Relaxed structures: Fm-3m NaCl(100) on I41/a SrWO4(001)

2 cells of NaCl(100) on 1 of SrWO4(001), with [010] along [100]; the film is strained by −2.6% and −2.6% in the plane and +1.2% along its normal. The learned potential PET-MAD placed the film on the substrate, for up to three pairs of terminations. DFT then relaxed up to 6 Å on each side of the interface, with the rest of the substrate held and the rest of the film rigid, and the same atoms of each slab alone.

The interface (14 Cl, 14 Na, 28 O, 7 Sr and 7 W atoms), relaxed in r2SCAN+rVV10:
70
Lattice="5.4062 0 0 0 5.4062 0 0 0 51.84" pbc="T T F"
O 4.549 1.18 6.581
O 0.85 4.234 6.58
Sr 2.697 2.704 7.532
W 5.401 0.002 7.58
O 1.288 0.875 8.499
O 4.111 4.533 8.498
O 4.134 1.89 9.486
O 1.267 3.517 9.487
W 5.404 2.703 10.449
Sr 2.701 0 10.461
O 0.777 1.449 11.447
O 4.627 3.958 11.448
O 3.48 1.431 12.447
O 1.926 3.975 12.447
Sr 0 0 13.436
W 2.703 2.703 13.436
O 1.431 1.926 14.424
O 3.975 3.48 14.424
O 3.975 0.777 15.408
O 1.431 4.629 15.408
W 2.703 0 16.397
Sr 0 2.703 16.397
O 1.926 1.272 17.385
O 3.48 4.134 17.385
O 4.629 1.272 18.369
O 0.777 4.134 18.369
W 0 0 19.357
Sr 2.703 2.703 19.357
O 1.272 0.777 20.346
O 4.134 4.629 20.346
O 4.166 1.923 21.348
O 1.242 3.482 21.349
Sr 2.704 5.405 22.306
W 0.001 2.702 22.364
O 0.837 1.439 23.327
O 4.578 3.97 23.326
O 3.608 1.435 24.224
O 1.811 3.974 24.238
W 2.711 2.7 25.141
Sr 0.003 0 25.308
O 1.566 1.813 26.155
O 3.867 3.574 26.155
Cl 4.156 1.178 28.287
Cl 1.297 4.184 28.305
Na 1.449 1.472 28.419
Na 4.005 3.89 28.419
Na 4.101 1.281 31.137
Na 1.353 4.07 31.143
Cl 1.395 1.363 31.177
Cl 4.059 3.989 31.177
Na 1.375 1.323 33.975
Cl 4.078 1.323 33.975
Cl 1.375 4.026 33.975
Na 4.078 4.026 33.975
Cl 1.375 1.323 36.785
Na 4.078 1.323 36.785
Na 1.375 4.026 36.785
Cl 4.078 4.026 36.785
Na 1.375 1.323 39.595
Cl 4.078 1.323 39.595
Cl 1.375 4.026 39.595
Na 4.078 4.026 39.595
Cl 1.381 1.326 42.39
Na 4.089 1.33 42.421
Na 1.386 4.033 42.421
Cl 4.084 4.029 42.39
Na 1.38 1.326 45.154
Na 4.083 4.029 45.154
Cl 4.083 1.325 45.27
Cl 1.38 4.028 45.27

The strained slab of Fm-3m NaCl(100) alone (14 Cl and 14 Na atoms), relaxed in r2SCAN+rVV10:
28
Lattice="5.4062 0 0 0 5.4062 0 0 0 30.24" pbc="T T F"
Cl 4.081 1.322 6.64
Cl 1.379 4.024 6.641
Na 1.378 1.322 6.76
Na 4.083 4.026 6.756
Cl 1.375 1.32 9.513
Na 4.078 1.321 9.47
Na 1.377 4.023 9.475
Cl 4.079 4.024 9.51
Na 1.372 1.318 12.305
Cl 4.075 1.318 12.305
Cl 1.372 4.021 12.305
Na 4.075 4.021 12.305
Cl 1.372 1.318 15.115
Na 4.075 1.318 15.115
Na 1.372 4.021 15.115
Cl 4.075 4.021 15.115
Na 1.372 1.318 17.924
Cl 4.075 1.318 17.924
Cl 1.372 4.021 17.924
Na 4.075 4.021 17.924
Cl 1.378 1.321 20.72
Cl 4.082 4.024 20.72
Na 4.086 1.325 20.751
Na 1.383 4.028 20.751
Na 1.377 1.321 23.484
Na 4.08 4.024 23.484
Cl 4.081 1.32 23.6
Cl 1.378 4.023 23.6
